Relaxed structures: Pm-3m PdCu3(100) on Pm-3m CuAu3(100)

5 cells of PdCu3(100) on 4 of CuAu3(100), with [02-1] along [010]; the film is strained by −2.4% and −2.4% in the plane and +2.9% along its normal. The learned potential PET-MAD placed the film on the substrate, for up to three pairs of terminations. DFT then relaxed up to 6 Å on each side of the interface, with the rest of the substrate held and the rest of the film rigid, and the same atoms of each slab alone.

The interface (36 Au, 72 Cu and 20 Pd atoms), relaxed in r2SCAN+rVV10:
128
Lattice="7.9975 0 0 0 7.9975 0 0 0 38.4" pbc="T T F"
Au 0.001 1.996 6.629
Au 4 1.996 6.629
Au 2 3.995 6.628
Au 5.999 3.995 6.628
Au 0.001 5.995 6.629
Au 4 5.995 6.629
Au 2 7.994 6.628
Au 5.999 7.994 6.628
Cu 0 0.001 8.568
Cu 3.999 0.001 8.568
Au 1.999 1.998 8.61
Au 5.998 1.998 8.61
Cu 0 4 8.568
Cu 3.999 4 8.568
Au 1.999 5.996 8.61
Au 5.998 5.996 8.61
Au 0.001 1.999 10.599
Au 4 1.999 10.599
Au 2 3.998 10.598
Au 5.999 3.998 10.598
Au 0.001 5.998 10.599
Au 4 5.998 10.599
Au 2 7.997 10.598
Au 5.999 7.997 10.598
Cu 3.976 0.015 12.588
Au 5.951 1.935 12.603
Au 2.048 2.072 12.608
Cu 4.009 3.992 12.597
Cu 7.988 4.008 12.598
Au 1.951 5.925 12.609
Au 6.046 6.062 12.602
Cu 0.024 7.985 12.588
Au 7.993 1.986 14.372
Au 4.005 6.016 14.372
Au 2.001 0.003 14.614
Au 4.01 2.002 14.562
Au 5.999 4.002 14.609
Au 7.986 6.004 14.562
Au 1.998 4.003 15.085
Au 5.998 0.004 15.18
Au 1.41 1.791 16.73
Au 6.61 2.257 16.746
Au 5.388 5.749 16.746
Au 2.591 6.215 16.73
Cu 3.828 0.707 16.798
Cu 4.155 3.296 16.793
Cu 7.842 4.711 16.793
Cu 0.172 7.3 16.798
Cu 2 0.005 18.593
Cu 7.601 0.805 18.65
Cu 5.999 4.004 18.605
Cu 4.396 7.202 18.649
Cu 5.156 1.585 18.69
Cu 2.856 2.417 18.695
Cu 0.407 3.207 18.653
Cu 3.593 4.8 18.653
Cu 1.144 5.59 18.695
Cu 6.841 6.423 18.69
Cu 5.999 0.005 20.522
Pd 3.59 0.784 20.541
Cu 1.203 1.609 20.529
Pd 6.795 2.41 20.524
Cu 4.4 3.204 20.542
Pd 2 4.004 20.525
Cu 7.597 4.803 20.542
Pd 5.202 5.597 20.524
Cu 2.797 6.399 20.529
Pd 0.41 7.223 20.541
Cu 2 0.005 22.428
Cu 7.596 0.811 22.418
Cu 5.198 1.603 22.416
Cu 2.797 2.403 22.418
Cu 0.401 3.205 22.416
Cu 5.999 4.004 22.419
Cu 3.599 4.802 22.416
Cu 1.202 5.605 22.418
Cu 6.799 6.405 22.416
Cu 4.402 7.197 22.418
Cu 5.999 0.005 24.299
Pd 3.599 0.805 24.299
Cu 1.2 1.605 24.299
Pd 6.798 2.404 24.299
Cu 4.399 3.204 24.299
Pd 2 4.004 24.299
Cu 7.598 4.803 24.299
Pd 5.199 5.603 24.299
Cu 2.8 6.403 24.299
Pd 0.4 7.203 24.299
Cu 2 0.005 26.185
Cu 7.598 0.805 26.185
Cu 5.199 1.605 26.185
Cu 2.8 2.404 26.185
Cu 0.4 3.204 26.185
Cu 5.999 4.004 26.185
Cu 3.599 4.803 26.185
Cu 1.2 5.603 26.185
Cu 6.798 6.403 26.185
Cu 4.399 7.203 26.185
Cu 5.998 0.004 28.037
Pd 3.601 0.804 28.044
Cu 1.2 1.604 28.037
Pd 6.8 2.403 28.044
Cu 4.399 3.203 28.037
Pd 2.002 4.003 28.044
Cu 7.598 4.803 28.037
Pd 5.201 5.602 28.044
Cu 2.799 6.402 28.037
Pd 0.402 7.202 28.044
Cu 2.001 0.004 29.918
Cu 7.601 0.804 29.918
Cu 5.2 1.604 29.918
Cu 2.802 2.404 29.918
Cu 0.402 3.203 29.918
Cu 6.001 4.003 29.918
Cu 3.601 4.803 29.918
Cu 1.203 5.603 29.918
Cu 6.8 6.402 29.918
Cu 4.402 7.202 29.918
Cu 6.001 0.003 31.654
Cu 1.202 1.602 31.654
Cu 4.401 3.202 31.654
Cu 7.6 4.801 31.654
Cu 2.802 6.401 31.654
Pd 3.601 0.802 31.82
Pd 6.8 2.402 31.82
Pd 2.001 4.001 31.82
Pd 5.2 5.601 31.82
Pd 0.402 7.2 31.82

The strained slab of Pm-3m PdCu3(100) alone (60 Cu and 20 Pd atoms), relaxed in r2SCAN+rVV10:
80
Lattice="7.9975 0 0 0 7.9975 0 0 0 26.88" pbc="T T F"
Cu 1.999 0.006 6.874
Cu 7.598 0.805 6.874
Cu 5.2 1.604 6.874
Cu 2.802 2.406 6.874
Cu 0.401 3.203 6.873
Cu 5.997 4.005 6.874
Cu 3.598 4.806 6.874
Cu 1.198 5.604 6.874
Cu 6.796 6.405 6.874
Cu 4.398 7.204 6.874
Cu 5.998 0.006 8.708
Pd 3.599 0.806 8.701
Cu 1.2 1.606 8.706
Pd 6.798 2.406 8.701
Cu 4.399 3.205 8.707
Pd 1.999 4.005 8.701
Cu 7.597 4.805 8.705
Pd 5.198 5.604 8.701
Cu 2.799 6.404 8.706
Pd 0.4 7.204 8.701
Cu 1.999 0.007 10.589
Cu 7.597 0.806 10.589
Cu 5.198 1.607 10.588
Cu 2.799 2.406 10.589
Cu 0.4 3.206 10.588
Cu 5.998 4.005 10.588
Cu 3.599 4.805 10.588
Cu 1.199 5.604 10.588
Cu 6.798 6.405 10.588
Cu 4.398 7.204 10.589
Cu 5.999 0.007 12.464
Pd 3.6 0.807 12.464
Cu 1.2 1.607 12.464
Pd 6.799 2.406 12.464
Cu 4.399 3.206 12.464
Pd 2 4.006 12.464
Cu 7.598 4.806 12.464
Pd 5.199 5.605 12.464
Cu 2.8 6.405 12.464
Pd 0.401 7.205 12.464
Cu 2 0.007 14.351
Cu 7.598 0.807 14.351
Cu 5.199 1.607 14.351
Cu 2.8 2.406 14.351
Cu 0.401 3.206 14.351
Cu 5.999 4.006 14.351
Cu 3.6 4.806 14.351
Cu 1.2 5.605 14.351
Cu 6.799 6.405 14.351
Cu 4.399 7.205 14.351
Cu 5.999 0.006 16.203
Pd 3.601 0.806 16.209
Cu 1.2 1.606 16.203
Pd 6.8 2.405 16.209
Cu 4.399 3.206 16.203
Pd 2.002 4.005 16.209
Cu 7.598 4.805 16.203
Pd 5.201 5.604 16.209
Cu 2.8 6.405 16.203
Pd 0.402 7.204 16.209
Cu 2.001 0.006 18.083
Cu 7.601 0.807 18.083
Cu 5.2 1.606 18.083
Cu 2.802 2.406 18.083
Cu 0.402 3.205 18.083
Cu 6.001 4.005 18.083
Cu 3.601 4.805 18.083
Cu 1.203 5.605 18.083
Cu 6.8 6.404 18.083
Cu 4.402 7.205 18.083
Cu 6.001 0.005 19.819
Cu 1.202 1.604 19.819
Cu 4.401 3.204 19.819
Cu 7.6 4.803 19.819
Cu 2.802 6.403 19.819
Pd 3.601 0.804 19.985
Pd 6.8 2.404 19.985
Pd 2.001 4.003 19.985
Pd 5.2 5.603 19.985
Pd 0.402 7.202 19.985

The interface (36 Au, 72 Cu and 20 Pd atoms), relaxed in r2SCAN+rVV10:
128
Lattice="7.9975 0 0 0 7.9975 0 0 0 38.4" pbc="T T F"
Au 0.001 1.996 6.623
Au 4 1.996 6.623
Au 2 3.995 6.622
Au 5.999 3.995 6.622
Au 0.001 5.995 6.623
Au 4 5.995 6.623
Au 2 7.994 6.622
Au 5.999 7.994 6.622
Cu 0 0.001 8.562
Cu 3.999 0.001 8.562
Au 1.999 1.998 8.603
Au 5.998 1.998 8.603
Cu 0 4 8.562
Cu 3.999 4 8.562
Au 1.999 5.996 8.603
Au 5.998 5.996 8.603
Au 0.001 1.999 10.592
Au 4 1.999 10.592
Au 2 3.998 10.592
Au 5.999 3.998 10.592
Au 0.001 5.998 10.592
Au 4 5.998 10.592
Au 2 7.997 10.592
Au 5.999 7.997 10.592
Cu 3.969 0.01 12.612
Au 2.054 2.03 12.613
Au 5.936 1.959 12.575
Cu 0.014 4.009 12.565
Cu 3.987 3.983 12.564
Au 1.947 5.964 12.613
Au 6.063 6.034 12.575
Cu 0.031 7.982 12.611
Au 7.985 2.026 14.367
Au 4.015 5.962 14.367
Au 3.981 2.036 14.606
Au 6 3.994 14.583
Au 0.021 5.954 14.605
Au 2.002 7.993 14.701
Au 5.998 7.994 14.711
Au 2.001 3.995 15.074
Au 6.271 2.033 16.613
Au 5.733 5.955 16.612
Cu 4.108 3.631 16.719
Cu 7.895 4.359 16.721
Au 1.214 1.77 16.754
Au 2.793 6.215 16.755
Cu 3.756 0.842 16.863
Cu 0.253 7.141 16.865
Pd 6.002 3.992 18.614
Pd 7.548 0.764 18.718
Pd 2.843 2.464 18.737
Pd 1.165 5.52 18.739
Pd 4.456 7.221 18.719
Cu 2.004 7.991 18.687
Cu 0.39 3.145 18.839
Cu 3.618 4.839 18.841
Cu 5.171 1.611 18.878
Cu 6.834 6.373 18.878
Cu 3.586 0.792 20.618
Cu 1.209 1.569 20.606
Cu 6.791 2.399 20.626
Cu 4.416 3.221 20.634
Cu 2.004 3.991 20.641
Cu 7.589 4.762 20.634
Cu 5.215 5.584 20.626
Cu 2.798 6.415 20.607
Cu 0.421 7.192 20.617
Cu 6.003 7.991 20.642
Pd 7.606 0.794 22.506
Cu 5.202 1.592 22.507
Pd 2.805 2.389 22.507
Cu 0.407 3.188 22.506
Pd 6.003 3.992 22.522
Cu 3.601 4.795 22.506
Pd 1.203 5.594 22.507
Cu 6.803 6.391 22.507
Pd 4.399 7.189 22.506
Cu 2.004 7.99 22.509
Cu 3.603 0.793 24.389
Cu 1.204 1.592 24.389
Cu 6.802 2.392 24.389
Cu 4.403 3.192 24.389
Cu 2.004 3.992 24.389
Cu 7.602 4.791 24.389
Cu 5.203 5.591 24.389
Cu 2.804 6.391 24.389
Cu 0.404 7.191 24.389
Cu 6.003 7.99 24.389
Pd 7.602 0.793 26.275
Cu 5.203 1.592 26.275
Pd 2.804 2.392 26.275
Cu 0.404 3.192 26.275
Pd 6.003 3.992 26.275
Cu 3.603 4.791 26.275
Pd 1.204 5.591 26.275
Cu 6.802 6.391 26.275
Pd 4.403 7.191 26.275
Cu 2.004 7.99 26.275
Cu 3.596 0.789 28.133
Cu 1.202 1.59 28.132
Cu 6.795 2.388 28.133
Cu 4.401 3.189 28.132
Cu 1.996 3.988 28.133
Cu 7.6 4.789 28.132
Cu 5.195 5.587 28.133
Cu 2.801 6.388 28.132
Cu 0.397 7.187 28.133
Cu 6 7.988 28.132
Pd 7.599 0.79 30.015
Cu 5.201 1.591 30.002
Pd 2.801 2.39 30.015
Cu 0.403 3.19 30.002
Pd 6 3.989 30.015
Cu 3.602 4.79 30.002
Pd 1.201 5.588 30.015
Cu 6.801 6.389 30.002
Pd 4.4 7.188 30.015
Cu 2.002 7.989 30.002
Cu 3.603 0.79 31.843
Cu 1.204 1.589 31.843
Cu 6.802 2.39 31.843
Cu 4.403 3.188 31.843
Cu 2.003 3.989 31.843
Cu 7.602 4.788 31.843
Cu 5.202 5.589 31.843
Cu 2.804 6.387 31.843
Cu 0.404 7.188 31.843
Cu 6.003 7.987 31.843

The strained slab of Pm-3m PdCu3(100) alone (60 Cu and 20 Pd atoms), relaxed in r2SCAN+rVV10:
80
Lattice="7.9975 0 0 0 7.9975 0 0 0 26.88" pbc="T T F"
Pd 7.603 0.791 6.888
Pd 2.804 2.39 6.888
Pd 6.003 3.99 6.888
Pd 1.205 5.589 6.888
Pd 4.404 7.189 6.888
Cu 5.203 1.591 7.029
Cu 0.405 3.19 7.029
Cu 3.604 4.79 7.029
Cu 6.803 6.389 7.029
Cu 2.004 7.989 7.029
Cu 3.604 0.791 8.775
Cu 1.205 1.591 8.775
Cu 6.803 2.39 8.775
Cu 4.404 3.19 8.775
Cu 2.004 3.99 8.775
Cu 7.603 4.79 8.775
Cu 5.203 5.59 8.775
Cu 2.804 6.389 8.775
Cu 0.405 7.189 8.775
Cu 6.003 7.989 8.775
Pd 7.603 0.791 10.665
Cu 5.203 1.591 10.659
Pd 2.804 2.391 10.665
Cu 0.405 3.191 10.659
Pd 6.003 3.991 10.665
Cu 3.604 4.79 10.659
Pd 1.204 5.59 10.665
Cu 6.803 6.39 10.659
Pd 4.404 7.19 10.665
Cu 2.004 7.989 10.659
Cu 3.604 0.792 12.531
Cu 1.205 1.592 12.531
Cu 6.803 2.391 12.531
Cu 4.404 3.191 12.531
Cu 2.004 3.991 12.531
Cu 7.603 4.791 12.531
Cu 5.203 5.59 12.531
Cu 2.804 6.39 12.531
Cu 0.405 7.19 12.531
Cu 6.003 7.99 12.531
Pd 7.603 0.792 14.418
Cu 5.203 1.592 14.418
Pd 2.804 2.391 14.418
Cu 0.405 3.191 14.418
Pd 6.003 3.991 14.418
Cu 3.604 4.791 14.418
Pd 1.205 5.59 14.418
Cu 6.803 6.39 14.418
Pd 4.404 7.19 14.418
Cu 2.004 7.99 14.418
Cu 3.596 0.788 16.276
Cu 1.202 1.589 16.275
Cu 6.795 2.387 16.276
Cu 4.401 3.189 16.275
Cu 1.997 3.987 16.276
Cu 7.6 4.788 16.275
Cu 5.196 5.586 16.276
Cu 2.802 6.388 16.275
Cu 0.397 7.186 16.276
Cu 6.001 7.987 16.275
Cu 5.202 1.59 18.144
Cu 0.403 3.189 18.144
Cu 3.602 4.789 18.144
Cu 6.801 6.388 18.144
Cu 2.003 7.988 18.144
Pd 7.6 0.789 18.157
Pd 2.801 2.389 18.157
Pd 6 3.988 18.157
Pd 1.202 5.588 18.157
Pd 4.401 7.187 18.157
Cu 3.603 0.789 19.985
Cu 1.205 1.588 19.985
Cu 6.802 2.389 19.985
Cu 4.404 3.187 19.985
Cu 2.004 3.988 19.985
Cu 7.603 4.787 19.985
Cu 5.203 5.588 19.985
Cu 2.804 6.386 19.985
Cu 0.404 7.187 19.985
Cu 6.003 7.986 19.985

The interface (36 Au, 72 Cu and 20 Pd atoms), relaxed in r2SCAN+rVV10:
128
Lattice="7.9975 0 0 0 7.9975 0 0 0 38.4" pbc="T T F"
Au 2.002 1.996 6.566
Au 6 1.996 6.566
Au 2.002 5.995 6.566
Au 6 5.995 6.566
Cu 0.001 0.002 6.796
Cu 4 0.002 6.796
Cu 0.001 4 6.796
Cu 4 4 6.796
Au 1.999 0.001 8.626
Au 5.997 0.001 8.626
Au 3.997 2 8.624
Au 7.996 2 8.624
Au 1.999 4 8.626
Au 5.997 4 8.626
Au 3.997 5.999 8.624
Au 7.996 5.999 8.624
Cu 3.994 0.002 10.625
Cu 7.993 0.002 10.625
Au 2 2 10.644
Au 5.998 2 10.644
Cu 3.994 4.001 10.625
Cu 7.993 4.001 10.625
Au 2 5.999 10.644
Au 5.998 5.999 10.644
Au 1.981 0.009 12.645
Au 0.007 2.018 12.645
Au 3.99 1.985 12.645
Au 2.014 3.993 12.644
Au 5.978 4.006 12.641
Au 4.004 6.018 12.642
Au 7.991 5.982 12.64
Au 6.015 7.993 12.641
Cu 0 0.007 14.438
Cu 3.992 0.005 14.438
Cu 0.002 4 14.438
Cu 3.994 3.997 14.438
Au 5.995 2 14.687
Au 1.996 6 14.687
Au 1.998 2.002 14.79
Au 5.998 5.999 14.764
Au 6.597 0.045 16.66
Au 4.051 1.394 16.683
Au 7.939 2.607 16.679
Au 5.395 3.956 16.658
Au 2.604 4.057 16.682
Au 0.042 5.398 16.662
Au 3.953 6.6 16.657
Au 1.391 7.944 16.68
Cu 5.993 2.002 18.563
Cu 1.995 6.002 18.563
Cu 0.401 1.178 18.749
Cu 1.17 3.593 18.75
Cu 6.819 4.408 18.743
Cu 4.399 5.172 18.741
Cu 7.585 6.827 18.743
Cu 5.164 7.594 18.741
Cu 2.816 0.413 18.751
Cu 3.585 2.825 18.751
Cu 6.794 0.398 20.587
Pd 4.415 1.22 20.584
Cu 1.993 2.002 20.6
Pd 7.569 2.783 20.584
Cu 5.189 3.606 20.587
Pd 2.774 4.424 20.583
Cu 0.388 5.199 20.587
Pd 5.99 6.001 20.593
Cu 3.596 6.803 20.585
Pd 1.211 7.578 20.584
Cu 2.801 0.405 22.468
Cu 0.395 1.194 22.469
Cu 5.992 2.002 22.482
Cu 3.59 2.811 22.468
Cu 1.184 3.6 22.468
Cu 6.788 4.399 22.473
Cu 4.389 5.204 22.473
Cu 1.992 6.001 22.482
Cu 7.593 6.798 22.473
Cu 5.194 7.603 22.473
Cu 6.791 0.403 24.355
Pd 4.392 1.203 24.355
Cu 1.992 2.002 24.355
Pd 7.59 2.802 24.355
Cu 5.191 3.602 24.355
Pd 2.792 4.402 24.355
Cu 0.393 5.201 24.355
Pd 5.991 6.001 24.355
Cu 3.592 6.801 24.355
Pd 1.193 7.601 24.355
Cu 2.792 0.403 26.242
Cu 0.393 1.203 26.242
Cu 5.991 2.002 26.242
Cu 3.592 2.802 26.242
Cu 1.193 3.602 26.242
Cu 6.791 4.402 26.242
Cu 4.392 5.201 26.242
Cu 1.992 6.001 26.242
Cu 7.59 6.801 26.242
Cu 5.191 7.601 26.242
Cu 6.791 0.402 28.094
Pd 4.393 1.202 28.1
Cu 1.992 2.002 28.094
Pd 7.592 2.801 28.1
Cu 5.191 3.601 28.094
Pd 2.794 4.401 28.1
Cu 0.393 5.201 28.094
Pd 5.993 6 28.1
Cu 3.592 6.8 28.094
Pd 1.194 7.6 28.1
Cu 2.794 0.402 29.974
Cu 0.395 1.202 29.974
Cu 5.993 2.001 29.974
Cu 3.594 2.802 29.974
Cu 1.194 3.601 29.974
Cu 6.793 4.401 29.974
Cu 4.393 5.2 29.974
Cu 1.995 6.001 29.974
Cu 7.592 6.8 29.974
Cu 5.194 7.6 29.974
Cu 6.793 0.401 31.71
Cu 1.994 2 31.71
Cu 5.193 3.6 31.71
Cu 0.395 5.199 31.71
Cu 3.594 6.799 31.71
Pd 4.393 1.2 31.877
Pd 7.592 2.8 31.877
Pd 2.793 4.399 31.877
Pd 5.992 5.999 31.877
Pd 1.194 7.598 31.877
